Relaxed structures: amorphous SiO2/HfO2 with an oxide layer of 50% Pr and 50% Sr

Each slab has the added oxide between SiO2 below and HfO2 above. Learned potentials melted, quenched and relaxed it. DFT then relaxed only its middle, for up to 12 steps.

A slab (Hf24O106Pr4Si24Sr4), relaxed in r2SCAN:
162
Lattice="10.5 0 0 0 10.5 0 0 0 29" pbc="T T F"
O 4.816 9.271 5.177
O 5.303 1.534 5.303
O 2.946 6.941 5.4
O 7.318 10.379 5.388
O 1.127 8.597 5.491
O 5.71 4.229 5.604
Si 5.718 0.02 5.751
O 1.994 0.681 5.821
O 5.503 6.865 5.885
Si 4.252 7.87 5.893
O 0.053 6.23 5.967
O 7.854 5.862 6.103
Si 1.434 7.113 6.086
O 9.991 10.393 6.094
Si 5.011 2.874 6.185
O 3.381 3.003 6.151
O 0.699 2.908 6.261
Si 1.025 9.971 6.32
Si 8.499 0.38 6.4
O 8.59 2.023 6.378
Si 6.28 5.552 6.392
Si 2.096 2.129 6.577
Si 9.253 5.872 6.935
Si 9.8 2.844 7.108
O 5.594 0.103 7.374
O 3.852 8.416 7.36
O 9.397 4.352 7.474
O 5.571 2.79 7.73
O 1.685 7.072 7.706
O 1.512 9.627 7.85
O 8.112 10.235 7.843
O 6.005 5.307 7.993
O 2.183 1.842 8.181
O 9.069 6.907 8.199
Si 2.499 8.381 8.241
O 10.091 1.973 8.444
Si 6.66 10.375 8.556
Si 5.738 3.947 8.869
O 6.31 8.811 8.967
Si 0.952 1.63 9.295
O 7.114 3.713 9.625
Si 9.414 7.111 9.749
O 10.44 8.347 9.728
O 2.956 8.576 9.746
O 6.62 0.662 9.974
O 4.54 4.311 9.952
O 0.944 0.224 10.104
Si 6.538 8.001 10.314
O 5.589 6.708 10.5
O 8.031 7.429 10.497
O 1.058 2.622 10.63
O 10.021 5.864 10.593
O 2.932 6.262 10.795
Si 0.407 9.39 10.854
O 8.923 2.636 10.976
Si 4.442 5.678 11.012
Si 7.521 3.445 11.171
Si 2.849 7.864 11.209
Si 6.353 0.187 11.576
O 6.478 9.023 11.582
O 9.619 9.712 11.747
Pr 4.042 2.601 11.826
Si 10.327 2.713 11.758
O 1.477 8.582 11.795
O 6.319 2.765 11.915
O 7.952 4.839 11.935
O 4.875 0.533 12.035
Si 9.498 5.417 12.092
O 3.998 8.116 12.244
O 10.461 4.146 12.498
O 4.696 5.124 12.479
O 7.587 0.586 12.603
O 10.212 1.504 12.841
Si 9.153 0.212 12.926
O 9.357 6.542 13.199
Sr 6.851 7.001 13.419
O 3.588 3.001 13.895
O 2.406 0.441 14.265
Pr 3.339 8.802 14.338
O 9.199 10.117 14.392
O 2.151 6.478 14.463
Pr 3.878 5.219 14.839
O 5.093 7.182 14.994
Pr 0.06 7.176 15.203
Hf 3.664 1.55 15.252
O 4.939 10.47 15.331
Sr 7.179 0.987 15.536
Sr 0.455 0.615 15.739
O 1.567 8.744 15.977
O 5.217 2.925 16.063
O 8.436 7.67 16.139
O 9.052 2.225 16.427
O 2.178 2.312 16.397
Sr 5.382 8.619 17.044
O 0.241 6.977 17.596
O 7.462 9.989 17.621
O 3.517 4.673 17.663
O 3.223 10.012 17.706
O 7.203 4.608 17.784
Hf 5.375 3.515 17.904
Hf 8.7 8.293 17.933
O 10.441 9.658 17.884
Hf 8.734 3.18 18.047
O 0.147 4.118 17.968
O 3.598 7.349 18.039
Hf 1.831 8.423 17.991
Hf 2.027 3.233 18.116
O 6.75 2.128 18.404
O 6.806 7.475 18.544
O 3.96 2.314 18.76
O 1.523 1.606 19.138
O 9.046 1.65 19.321
Hf 0.127 5.764 19.314
Hf 7.201 0.421 19.353
Hf 3.451 0.473 19.363
Hf 7.253 5.826 19.441
Hf 3.432 5.901 19.372
Hf 0.019 0.317 19.494
O 9.012 6.936 19.488
O 1.718 6.996 19.648
O 5.319 4.88 19.746
O 5.326 10.139 19.774
O 1.943 4.479 19.864
O 8.851 4.46 19.896
O 1.822 9.667 19.89
O 8.774 9.662 19.939
O 0.087 0.446 21.547
O 7.083 0.447 21.543
O 3.587 0.451 21.541
O 3.589 5.7 21.549
O 0.084 5.696 21.552
O 7.085 5.697 21.552
O 0.087 3.17 21.742
O 3.581 3.174 21.744
O 7.083 3.173 21.743
O 0.084 8.421 21.738
O 3.583 8.425 21.747
O 7.085 8.419 21.742
Hf 1.834 4.285 22.036
Hf 5.333 4.287 22.037
Hf 8.836 4.286 22.034
Hf 1.833 9.537 22.028
Hf 5.336 9.534 22.029
Hf 8.834 9.536 22.028
Hf 0.085 1.7 23.13
Hf 3.584 1.697 23.129
Hf 7.082 1.699 23.127
Hf 7.085 6.948 23.134
Hf 0.085 6.953 23.131
Hf 3.584 6.95 23.133
O 1.842 0.404 23.502
O 5.336 0.404 23.501
O 8.827 0.407 23.499
O 1.84 5.657 23.505
O 5.335 5.654 23.511
O 8.836 5.656 23.507
O 1.832 2.844 23.562
O 5.33 2.844 23.557
O 8.836 2.846 23.554
O 1.83 8.098 23.556
O 5.336 8.094 23.555
O 8.835 8.098 23.555

A slab (Hf24O106Pr4Si24Sr4), relaxed in r2SCAN:
162
Lattice="10.5 0 0 0 10.5 0 0 0 29" pbc="T T F"
O 3.835 1.949 5.233
O 5.42 7.312 5.232
O 4.566 9.791 5.315
O 7.179 9.641 5.393
O 4.214 4.76 5.48
O 2.009 0.063 5.666
O 0.617 8.298 5.723
O 9.753 10.49 5.725
O 2.869 7.014 5.771
Si 5.799 8.831 5.798
Si 3.579 0.453 5.876
O 0.619 5.64 5.859
Si 4.319 6.324 5.975
O 7.817 1.751 6.082
Si 3.627 3.347 6.079
Si 8.202 0.136 6.205
Si 0.658 9.84 6.221
O 2.006 3.444 6.256
Si 1.352 7.005 6.319
O 9.778 3.491 6.367
Si 0.667 4.243 6.689
Si 8.435 2.931 7.067
O 5.976 8.555 7.391
O 3.978 0.544 7.454
O 4.425 3.103 7.474
O 7.401 4.099 7.59
O 4.625 6.351 7.578
O 0.725 9.852 7.83
O 8.092 10.269 7.8
O 1.272 7.04 7.953
Si 4.677 1.736 8.313
O 0.771 4.534 8.287
O 8.822 2.155 8.434
Si 5.634 7.336 8.404
O 6.238 1.427 8.637
Si 1.055 8.504 8.709
Si 7.788 0.97 8.848
O 6.863 6.361 8.853
Si 7.45 4.861 9.044
O 2.531 8.788 9.303
O 8.98 4.821 9.527
O 3.889 2.059 9.711
O 5.065 8.1 9.714
O 10.346 8.364 9.746
Si 0.08 4.665 9.756
O 6.567 4.065 10.18
O 8.07 0.333 10.296
Si 3.558 8.021 10.254
O 3.27 6.451 10.468
O 0.519 3.385 10.638
O 0.487 5.986 10.601
Si 10.158 7.346 11.008
Si 3.702 2.666 11.196
O 8.705 7.103 11.498
O 10.281 1.095 11.61
Si 6.633 3.335 11.632
O 3.261 4.194 11.597
Si 8.668 0.895 11.698
O 3.335 8.685 11.709
O 2.419 1.884 11.834
O 7.884 2.334 11.794
Si 0.796 2.361 11.877
O 5.204 2.541 11.878
Si 3.486 5.788 11.935
O 0.539 8.116 12.186
O 4.827 6.057 12.679
Si 2.083 8.2 12.654
O 6.864 4.437 12.798
O 2.414 6.592 12.979
O 8.333 10.489 12.992
Sr 7.001 7.037 13.07
O 0.579 2.894 13.365
O 2.046 9.413 13.689
Si 7.232 4.097 14.384
Pr 6.503 0.343 14.489
O 4.28 0.91 14.645
O 7.182 2.504 14.614
Sr 2.695 2.79 14.565
O 8.748 4.641 14.565
Pr 10.279 9.725 14.947
O 8.659 8.053 14.966
O 4.903 8.66 14.967
Hf 3.288 9.877 15.223
Sr 9.672 2.537 15.32
Pr 10.236 6.216 15.334
Sr 4.069 6.27 15.272
O 6.254 4.895 15.394
O 1.565 0.901 15.614
O 1.696 4.817 15.655
O 1.376 8.156 15.719
O 8.176 0.311 16.183
Pr 7.092 8.165 16.875
O 8.393 6.132 17.15
O 2.958 2.902 17.302
O 8.25 3.059 17.337
O 3.043 9.858 17.262
O 5.806 10.232 17.275
O 0.424 2.893 17.432
O 5.724 2.949 17.426
O 5.63 6.391 17.357
O 2.961 6.481 17.444
O 0.368 9.93 17.44
Hf 6.937 4.723 17.633
O 0.443 6.416 17.553
Hf 1.764 1.198 17.686
Hf 7.028 1.356 17.683
Hf 1.811 4.653 17.685
Hf 1.733 8.145 17.765
O 8.56 8.327 18.668
Hf 4.356 2.924 18.928
Hf 9.497 6.434 18.945
Hf 4.523 9.915 18.906
O 8.513 1.101 19.005
Hf 9.597 3.008 18.964
Hf 4.401 6.514 18.968
Hf 9.686 9.937 19.038
O 3.289 1.133 19.08
O 3.277 4.671 19.133
O 8.412 4.716 19.229
O 3.243 8.269 19.171
O 0.544 1.194 19.398
O 5.821 1.218 19.409
O 0.474 4.652 19.371
O 5.784 4.724 19.367
O 0.496 8.201 19.435
O 5.756 8.234 19.356
O 9.879 2.945 21.065
O 4.625 2.961 21.064
O 9.883 6.448 21.066
O 4.628 6.45 21.064
O 4.627 9.948 21.057
O 9.876 9.954 21.059
O 1.904 2.955 21.263
O 7.153 2.954 21.259
O 7.158 6.448 21.253
O 1.906 6.452 21.26
O 7.15 9.95 21.263
O 1.903 9.953 21.252
Hf 0.788 1.202 21.546
Hf 6.041 1.202 21.545
Hf 6.037 4.703 21.549
Hf 0.791 8.203 21.543
Hf 6.04 8.197 21.545
Hf 0.791 4.703 21.551
Hf 8.625 2.95 22.647
Hf 3.374 2.954 22.65
Hf 8.624 6.448 22.646
Hf 3.376 6.453 22.649
Hf 8.627 9.949 22.645
Hf 3.374 9.952 22.64
O 4.667 1.204 23.012
O 9.918 1.197 23.019
O 4.668 4.705 23.023
O 9.917 4.698 23.021
O 4.668 8.203 23.016
O 9.918 8.205 23.013
O 2.227 1.201 23.071
O 7.478 1.203 23.073
O 2.227 4.706 23.08
O 7.476 4.703 23.075
O 2.227 8.206 23.07
O 7.478 8.195 23.073

A slab (Hf24O106Pr4Si24Sr4), relaxed in r2SCAN:
162
Lattice="10.5 0 0 0 10.5 0 0 0 29" pbc="T T F"
O 3.696 0.195 5.086
O 1.957 2.213 5.123
O 0.95 10.071 5.173
O 6.264 9.827 5.286
Si 2.177 0.62 5.546
O 9.173 5.46 5.55
O 7.103 7.134 5.459
O 8.821 9.131 5.469
O 6.562 4.452 5.554
O 1.336 4.87 5.64
O 0.394 7.495 5.801
Si 5.102 0.3 5.942
O 3.919 3.954 5.898
Si 7.304 8.705 5.914
Si 2.313 3.588 5.99
Si 7.601 5.665 5.996
Si 10.387 9.056 5.957
O 5.554 1.892 6.062
Si 0.138 5.901 6.15
Si 5.445 3.518 6.356
O 2.238 0.575 7.154
O 4.855 10.169 7.426
O 2.057 3.175 7.537
O 6.982 8.707 7.527
O 10.259 9.547 7.499
O 7.612 5.646 7.618
O 0.058 5.784 7.765
O 5.776 3.847 7.946
Si 1.889 1.726 8.222
O 4.657 7.613 8.331
Si 5.565 8.991 8.292
O 0.335 1.472 8.618
Si 6.919 4.729 8.75
Si 10.296 10.442 8.828
O 2.214 6.663 8.862
Si 0.693 5.941 9.288
O 2.943 1.539 9.385
Si 3.454 7.416 9.381
O 8.801 10.425 9.474
O 7.631 3.747 9.741
O 6.539 6.125 9.711
O 6.014 8.91 9.843
O 1.251 4.513 9.938
O 0.842 9.75 9.867
O 10.444 6.781 10.367
Si 6.666 7.495 10.546
O 3.59 8.116 10.78
Si 3.06 1.579 10.976
Si 8.379 9.907 10.951
O 8.031 8.275 11.062
O 4.546 1.015 11.231
O 7.131 0.321 11.447
Si 1.872 4.301 11.426
O 3.016 3.113 11.474
Si 0.886 9.975 11.499
O 1.815 0.821 11.674
O 5.741 7.142 11.836
Pr 7.427 3.075 11.931
O 2.719 5.623 11.852
O 9.724 10.015 11.874
Si 5.666 0.419 12.246
Si 4.479 8.074 12.21
O 1.386 8.827 12.427
O 9.339 2.206 12.561
O 0.817 3.924 12.564
O 5.137 9.46 12.621
O 8.637 5.48 12.716
Pr 9.981 7.444 12.787
O 5.959 1.475 13.383
O 3.636 7.511 13.443
Si 10.407 2.919 13.518
Si 2.759 6.073 13.458
O 6.824 4.11 13.926
O 1.269 6.418 13.874
Si 8.229 4.888 14.158
O 0.863 2.017 14.412
Sr 3.294 2.519 14.449
O 3.555 5.037 14.358
O 9.514 3.87 14.568
O 3.806 0.091 14.748
O 9.454 8.047 15.164
O 8.043 5.779 15.462
Sr 10.44 0.025 15.58
Pr 5.654 5.391 15.747
Hf 3.423 8.955 15.673
Pr 5.947 0.65 15.806
O 8.026 10.139 15.847
Sr 0.134 5.844 15.856
O 5.002 2.929 16.014
O 5.019 7.809 15.99
O 1.546 8.699 16.219
Hf 8.418 8.4 16.9
O 4.016 9.847 17.365
Sr 8.504 3.021 17.518
O 0.12 1.633 17.68
O 0.053 4.348 17.682
O 3.142 4.392 17.719
O 6.442 4.407 17.659
O 6.834 6.986 17.7
O 6.437 1.659 17.831
O 10.091 6.988 17.814
O 3.163 1.819 17.909
O 3.145 7.275 17.996
O 9.862 9.478 17.974
Hf 4.88 3.092 18.101
O 6.887 9.468 18.055
Hf 1.217 8.171 18.179
Hf 5.186 8.226 18.172
Hf 1.545 3.128 18.314
Hf 3.328 0.386 19.332
Hf 10.349 0.489 19.284
Hf 6.827 5.628 19.34
O 1.616 9.773 19.276
Hf 6.597 0.43 19.402
O 8.464 4.402 19.43
Hf 10.094 5.59 19.4
Hf 3.222 5.673 19.378
O 4.905 4.49 19.616
O 8.493 1.249 19.697
O 4.924 9.67 19.682
O 4.949 1.734 19.838
O 1.513 4.47 19.774
O 1.37 6.978 19.835
O 5.051 6.974 19.783
O 1.467 1.734 19.88
O 8.466 6.896 19.909
O 3.216 0.525 21.503
O 6.721 0.526 21.503
O 10.219 0.525 21.504
O 3.223 5.776 21.503
O 6.725 5.775 21.5
O 10.221 5.774 21.502
O 3.224 3.053 21.703
O 6.726 3.054 21.7
O 10.224 3.053 21.701
O 3.223 8.304 21.697
O 6.722 8.303 21.695
O 10.223 8.303 21.698
Hf 1.472 1.941 21.989
Hf 4.976 1.943 21.988
Hf 8.473 1.941 21.989
Hf 1.473 7.192 21.985
Hf 4.972 7.192 21.983
Hf 8.473 7.191 21.982
Hf 3.224 4.527 23.09
Hf 6.726 4.53 23.087
Hf 10.223 4.527 23.089
Hf 3.222 9.779 23.088
Hf 6.721 9.776 23.087
Hf 10.221 9.778 23.088
O 1.47 0.573 23.462
O 4.97 0.574 23.459
O 8.471 0.574 23.464
O 1.473 3.381 23.517
O 4.977 3.383 23.514
O 8.474 3.384 23.514
O 1.474 5.822 23.458
O 4.976 5.824 23.457
O 8.473 5.827 23.46
O 1.472 8.632 23.51
O 4.973 8.632 23.511
O 8.47 8.633 23.507

A slab (Hf24O106Pr4Si24Sr4), relaxed in r2SCAN:
162
Lattice="10.5 0 0 0 10.5 0 0 0 29" pbc="T T F"
O 8.274 3.358 5.021
O 6.327 1.685 5.102
O 5.627 4.313 5.336
O 10.084 5.055 5.43
O 4.597 10.316 5.462
O 1.891 0.118 5.561
Si 6.782 3.162 5.593
O 0.167 2.249 5.736
Si 9.652 3.538 5.877
O 1.067 7.062 5.883
O 9.02 7.674 5.902
O 9.786 10.264 5.862
Si 5.993 0.391 6.03
O 7.184 9.766 5.965
O 3.271 8.268 6.102
O 3.303 5.57 6.178
Si 10.114 6.482 6.24
Si 3.222 9.884 6.183
Si 0.534 0.724 6.265
Si 8.67 9.215 6.393
Si 4.653 4.762 6.602
Si 2.508 6.942 6.595
O 6.888 3.154 7.221
O 4.352 3.371 7.439
O 9.363 3.619 7.46
O 5.704 0.952 7.554
O 5.41 5.811 7.568
O 3.261 10.345 7.735
O 9.987 6.098 7.832
O 0.81 0.624 7.894
Si 5.638 2.513 8.027
O 8.748 9.251 8.014
O 2.224 7.022 8.187
Si 9.175 4.836 8.499
O 6.569 7.898 8.512
Si 2.168 0.381 8.784
O 7.698 5.417 8.763
Si 6.348 6.304 8.768
O 2.659 1.706 9.505
Si 1.655 7.931 9.459
O 0.07 8.102 9.484
O 5.844 2.717 9.609
Si 9.259 9.076 9.566
O 2.156 9.509 9.754
O 9.838 4.36 9.861
Si 6.573 8.176 10.143
O 9.359 10.454 10.32
O 5.915 6.553 10.354
O 2.805 4.318 10.478
O 8.169 8.164 10.493
O 2.16 7.033 10.714
Sr 7.371 1.102 10.804
Si 2.484 2.684 10.796
O 5.851 9.427 10.764
O 0.911 2.622 11.151
Si 10.354 3.85 11.292
Si 2.216 5.582 11.415
Pr 5.205 4.053 11.686
O 3.558 2.238 11.868
O 0.749 5.098 11.919
O 9.144 3.379 12.198
Sr 4.017 10.027 12.213
O 3.364 5.69 12.534
O 6.213 2.272 12.66
O 5.738 5.569 13.373
O 4.44 7.997 13.613
Si 4.392 6.391 13.719
O 6.418 10.418 13.735
Sr 8.085 8.53 13.874
Si 6.326 1.509 14.089
O 0.042 7.768 14.16
O 2.854 0.225 14.382
Pr 9.264 3.597 14.468
O 2.757 3.045 14.696
O 7.469 2.277 14.937
O 4.958 1.608 15.071
O 0.706 5.246 15.103
O 3.677 5.855 15.084
O 8.742 5.917 15.07
Si 3.297 1.591 15.155
Si 10.282 6.568 15.192
O 9.323 9.99 15.538
Pr 1.175 9.41 15.642
Pr 5.039 9.348 15.737
O 6.678 7.714 15.8
O 0.005 2.441 15.911
Hf 2.483 4.574 15.895
O 3.045 8.266 16.4
O 6.87 0.039 16.609
O 10.369 7.267 16.643
O 2.859 1.361 16.706
Hf 7.401 6.17 16.687
Si 8.426 10.304 16.82
Sr 6.641 2.42 17.307
O 3.674 4.106 17.415
O 6.112 4.938 17.419
O 8.645 4.106 17.695
O 8.86 1.068 17.834
Hf 10.114 2.709 17.759
O 1.245 4.035 17.858
O 8.644 9.138 17.974
O 1.164 9.258 18.06
O 4.568 9.671 18.15
Hf 2.812 2.456 18.445
O 8.192 6.678 18.416
Hf 3.248 8.046 18.371
Hf 10.157 7.769 18.582
O 1.61 6.769 18.704
O 0.901 1.569 18.838
O 4.786 2.318 18.792
O 4.417 6.575 18.933
Hf 4.875 4.698 19.062
O 6.844 1.202 19.605
Hf 8.415 5.021 19.595
Hf 4.995 0.349 19.696
Hf 1.2 5.098 19.667
Hf 8.086 10.234 19.693
Hf 1.414 10.36 19.733
O 3.058 1.04 19.927
O 10.034 3.774 20.014
O 2.965 4.017 20.018
O 6.621 4.202 20.05
O 10.033 6.313 19.989
O 6.521 9.195 20.149
O 10.057 9.281 20.138
O 2.911 8.994 20.162
O 1.298 5.071 21.782
O 4.799 5.075 21.783
O 8.29 5.075 21.784
O 1.298 10.319 21.777
O 4.799 10.323 21.779
O 8.289 10.324 21.778
O 1.301 2.544 21.973
O 4.803 2.546 21.978
O 8.301 2.548 21.976
O 1.3 7.793 21.975
O 4.801 7.796 21.979
O 8.299 7.796 21.977
Hf 3.051 3.66 22.264
Hf 6.551 3.664 22.267
Hf 10.051 3.659 22.265
Hf 3.052 8.909 22.262
Hf 6.55 8.913 22.264
Hf 10.051 8.908 22.26
Hf 1.301 1.072 23.36
Hf 4.802 1.073 23.364
Hf 8.3 1.075 23.363
Hf 1.301 6.323 23.365
Hf 4.801 6.324 23.368
Hf 8.299 6.325 23.368
O 3.051 5.029 23.738
O 6.548 5.031 23.746
O 10.049 5.029 23.735
O 3.05 10.278 23.733
O 6.549 10.28 23.74
O 10.048 10.278 23.73
O 3.05 2.219 23.79
O 6.552 2.221 23.791
O 10.052 2.22 23.789
O 3.05 7.471 23.792
O 6.552 7.473 23.793
O 10.051 7.471 23.79

A slab (Hf24O106Pr4Si24Sr4), relaxed in r2SCAN:
162
Lattice="10.5 0 0 0 10.5 0 0 0 30" pbc="T T F"
O 10.432 10.447 5.369
O 2.629 0.649 5.47
O 0.204 5.222 5.467
O 7.85 9.579 5.492
O 0.784 2.546 5.647
O 2.8 4.302 5.587
O 5.471 4.987 5.699
O 8.093 5.905 5.658
O 9.876 7.841 5.82
O 6.049 7.687 5.851
O 5.212 10.276 5.866
Si 1.084 0.961 5.95
Si 1.238 4.073 6.048
Si 9.383 9.387 6.062
O 4.524 2.376 6.182
Si 6.55 6.152 6.165
Si 9.622 6.257 6.167
Si 6.425 9.243 6.25
Si 4.026 0.804 6.338
Si 4.257 4.004 6.282
O 1.032 0.646 7.538
O 1.184 4.244 7.66
O 9.28 9.691 7.667
O 4.113 4.438 7.839
O 6.723 6.075 7.759
O 9.85 6.064 7.786
O 3.598 0.367 7.872
O 6.734 9.429 7.852
Si 8.024 10.09 8.616
Si 2.177 0.593 8.66
O 7.815 1.216 8.706
Si 0.467 5.274 8.68
O 5.628 2.714 8.986
O 1.443 6.542 9.104
Si 4.691 3.981 9.234
Si 6.191 6.523 9.238
O 1.847 9.54 9.183
O 4.98 7.589 9.331
Si 6.98 2.141 9.734
O 2.098 1.708 9.793
O 10.435 4.279 9.841
Si 1.523 8.062 9.811
O 5.567 5.152 9.91
O 7.888 3.448 10.096
O 8.429 9.664 10.124
O 7.342 6.911 10.269
O 3.574 3.773 10.385
O 0.055 8.143 10.471
O 2.771 7.894 10.815
Si 4.387 8.122 10.795
Si 9.185 4.082 10.86
O 4.851 9.686 10.886
O 6.511 1.263 11.011
Si 2.812 2.465 11.039
Si 9.43 9.012 11.234
O 9.068 5.553 11.492
O 4.011 1.551 11.63
Si 5.267 0.486 11.758
Si 7.904 6.652 11.808
O 4.851 7.27 12.045
O 9.44 3.105 12.126
O 8.549 8.068 12.199
O 1.999 2.913 12.305
O 10.187 9.971 12.293
Pr 5.201 4.901 12.406
O 7.008 6.092 12.974
O 2.189 9.833 13.12
O 5.367 0.283 13.334
O 6.907 3.284 13.304
Si 8.492 3.117 13.477
Si 0.695 9.389 13.47
Sr 1.349 4.666 13.758
O 0.694 7.775 13.781
O 3.699 5.39 13.924
Pr 3.068 1.281 14.118
Sr 3.446 7.94 14.134
O 8.828 1.795 14.346
O 9.2 4.351 14.395
O 0.22 9.999 14.942
O 1.236 2.411 15.169
Sr 6.453 1.376 15.26
O 4.176 2.734 15.575
Hf 10.145 1.276 15.826
Sr 5.166 4.841 15.864
O 3.287 10.156 15.85
Si 8.772 4.326 15.982
O 2.196 6.755 16.039
Pr 0.128 7.605 16.028
O 7.295 3.636 16.226
O 8.765 5.884 16.491
O 8.517 0.245 16.582
O 9.642 3.217 16.814
Pr 2.353 3.064 17.209
O 0.842 1.005 17.63
O 4.037 8.204 17.721
Hf 2.936 9.998 17.731
O 3.773 4.895 17.836
O 1.135 5.153 17.84
O 6.345 1.368 17.944
O 1.368 8.529 17.882
Hf 2.721 6.594 18.043
O 3.552 1.387 18.14
O 6.971 8.396 18.084
O 6.345 5.072 18.15
Hf 7.53 3.148 18.315
Hf 7.773 6.47 18.446
Hf 7.76 10.361 18.361
O 9.666 7.018 18.839
O 8.728 1.715 19.108
O 8.717 4.638 19.114
O 9.452 9.833 19.325
Hf 0.118 1.232 19.504
Hf 0.125 5.007 19.492
Hf 5.285 8.322 19.466
O 4.157 9.981 19.521
Hf 4.933 1.453 19.622
Hf 0.341 8.447 19.604
Hf 4.897 4.706 19.695
O 4.162 6.645 19.688
O 6.281 3.117 19.831
O 0.898 3.104 19.873
O 1.468 6.658 19.948
O 3.771 3.12 20.074
O 1.412 10.183 20.074
O 6.587 10.269 20.072
O 6.941 6.831 20.216
O 0.185 5.013 21.633
O 5.362 8.454 21.554
O 0.143 1.298 21.711
O 5.376 5.108 21.675
O 0.162 8.325 21.702
O 5.493 1.448 21.84
O 2.759 4.952 21.842
O 2.681 8.414 21.783
O 2.699 1.296 21.928
Hf 1.858 3.16 22.07
O 7.954 4.652 22.132
Hf 1.652 6.614 22.088
Hf 6.685 10.109 22.076
Hf 1.57 10.11 22.152
Hf 6.895 6.479 22.259
O 7.929 8.504 22.303
O 8.004 1.02 22.728
Hf 6.806 2.958 23.218
Hf 4.169 8.387 23.197
Hf 9.533 4.838 23.316
Hf 4.221 1.201 23.449
Hf 9.765 1.501 23.449
Hf 4.288 5.088 23.351
Hf 9.591 8.18 23.354
O 3.445 3.165 23.52
O 0.529 3.164 23.595
O 5.517 6.917 23.633
O 5.464 9.924 23.645
O 0.338 6.59 23.657
O 3.025 6.705 23.686
O 8.398 6.53 23.776
O 2.914 10.047 23.759
O 10.437 10.075 23.802
O 5.977 4.443 24.137
O 8.616 3.11 24.157
O 5.746 1.891 24.457

A slab (Hf24O106Pr4Si24Sr4), relaxed in r2SCAN:
162
Lattice="10.5 0 0 0 10.5 0 0 0 29" pbc="T T F"
O 8.019 7.15 5.151
O 6.321 9.27 5.256
O 5.318 6.712 5.402
O 4.869 4.063 5.543
O 8.17 0.663 5.606
Si 6.573 7.713 5.729
O 5.598 1.404 5.778
O 0.346 6.641 5.798
Si 6.651 0.181 6.043
O 3.066 2.214 5.956
O 2.818 5.676 6.049
Si 4.449 5.534 6.143
O 0.367 1.914 6.194
Si 9.285 6.987 6.189
Si 4.62 2.615 6.276
O 8.524 3.012 6.375
Si 9.27 1.555 6.471
O 1.88 10.378 6.521
Si 1.857 1.486 6.753
Si 1.638 6.504 6.8
O 9.398 8.479 6.841
O 8.886 5.684 7.071
O 2.342 7.92 7.119
O 6.735 7.722 7.348
Si 8.494 4.187 7.488
O 6.513 10.289 7.641
O 4.791 5.529 7.738
O 9.37 0.597 7.794
Si 1.972 9.331 7.754
O 4.869 2.918 7.877
Si 9.541 9.507 8.097
O 7.057 4.287 8.188
O 2.27 1.735 8.341
O 1.124 5.967 8.266
O 9.59 3.572 8.516
Si 5.484 4.293 8.533
Si 6.81 8.898 8.458
O 0.569 9.319 8.591
O 3.149 9.835 8.746
O 8.322 9.041 9.094
O 5.609 8.642 9.456
Si 1.1 6.028 9.891
Si 2.092 1.794 9.969
Si 9.947 3.563 10.042
Si 4.24 9.397 9.977
O 5.11 4.547 10.1
O 2.495 5.264 10.187
O 0.758 2.713 10.299
O 10.295 5.098 10.402
O 3.295 2.768 10.512
O 4.859 0.322 10.562
Si 3.632 4.306 10.745
O 0.768 7.268 10.806
O 1.822 0.586 10.959
O 8.815 2.99 11.005
O 3.699 8.439 11.105
O 6.394 2.168 11.722
Si 5.694 0.705 11.888
Si 7.688 3.038 12.236
Sr 1.754 8.992 12.163
O 6.789 10.084 12.3
O 3.688 4.768 12.359
O 7.383 4.612 12.467
Pr 9.588 6.167 12.531
O 7.648 7.528 12.559
Sr 0.307 1.899 12.715
O 0.926 4.502 13.119
O 4.684 0.807 13.172
O 2.711 2.61 13.213
Pr 5.747 6.15 13.171
O 8.459 2.305 13.421
Si 2.483 4.217 13.41
Si 7.165 8.882 13.353
O 0.076 7.894 13.604
Si 3.393 1.315 13.944
O 2.15 0.271 14.1
O 5.862 8.312 14.152
O 8.29 9.448 14.387
O 2.785 4.7 14.9
O 9.121 5.727 14.964
O 0.368 2.253 15.204
O 5.968 5.324 15.304
Hf 9.866 8.314 15.352
Sr 8.643 1.191 15.474
O 3.65 1.702 15.498
O 0.099 10.062 15.927
Hf 1.572 0.931 16.048
Pr 0.441 4.546 15.957
O 3.361 7.825 16.246
Hf 7.664 5.455 16.334
O 0.745 7.17 16.381
O 8.231 7.715 16.53
O 8.213 3.513 16.63
Sr 5.546 8.434 16.578
Pr 4.044 3.801 16.675
Si 2.199 7.21 17.1
O 1.908 2.678 17.234
O 2.382 5.56 17.467
O 6.06 1.152 17.863
O 9.301 5.671 17.927
O 6.557 6.527 17.938
O 2.202 0.258 18.022
O 9.095 1.314 17.967
O 5.929 3.988 18.04
Hf 7.464 2.544 18.281
Hf 8.447 7.647 18.526
O 2.206 7.766 18.676
O 9.984 8.858 18.885
O 4.536 9.146 18.978
O 7.403 9.307 19.042
Hf 2.147 2.202 19.146
O 3.439 3.737 19.171
Hf 5.841 0.064 19.504
Hf 9.343 0.093 19.494
O 0.809 3.757 19.472
Hf 6.113 5.335 19.498
Hf 2.414 5.469 19.544
Hf 2.711 9.573 19.477
O 7.821 3.9 19.729
Hf 9.652 4.828 19.698
O 3.912 0.992 20.026
O 4.261 6.188 20.041
O 0.659 0.986 20.071
O 7.583 1.197 20.092
O 0.577 6.254 20.137
O 7.822 6.438 20.117
O 2.401 5.094 21.715
O 5.896 5.095 21.718
O 9.406 5.098 21.718
O 2.396 10.345 21.71
O 5.906 10.346 21.711
O 9.401 10.347 21.71
O 2.405 2.373 21.898
O 5.899 2.374 21.904
O 9.402 2.373 21.904
O 2.402 7.619 21.908
O 5.901 7.621 21.906
O 9.399 7.622 21.906
Hf 0.653 1.254 22.191
Hf 4.151 1.256 22.189
Hf 7.651 1.256 22.192
Hf 0.65 6.503 22.2
Hf 4.151 6.502 22.201
Hf 7.65 6.506 22.198
Hf 2.403 3.838 23.297
Hf 5.9 3.838 23.299
Hf 9.404 3.838 23.297
Hf 2.401 9.089 23.295
Hf 5.902 9.09 23.295
Hf 9.401 9.093 23.295
O 0.655 2.689 23.717
O 4.151 2.686 23.724
O 7.651 2.692 23.72
O 0.655 5.131 23.675
O 4.147 5.129 23.674
O 7.651 5.132 23.669
O 0.649 7.941 23.723
O 4.153 7.939 23.727
O 7.649 7.942 23.724
O 0.65 10.383 23.666
O 4.149 10.38 23.657
O 7.653 10.385 23.667
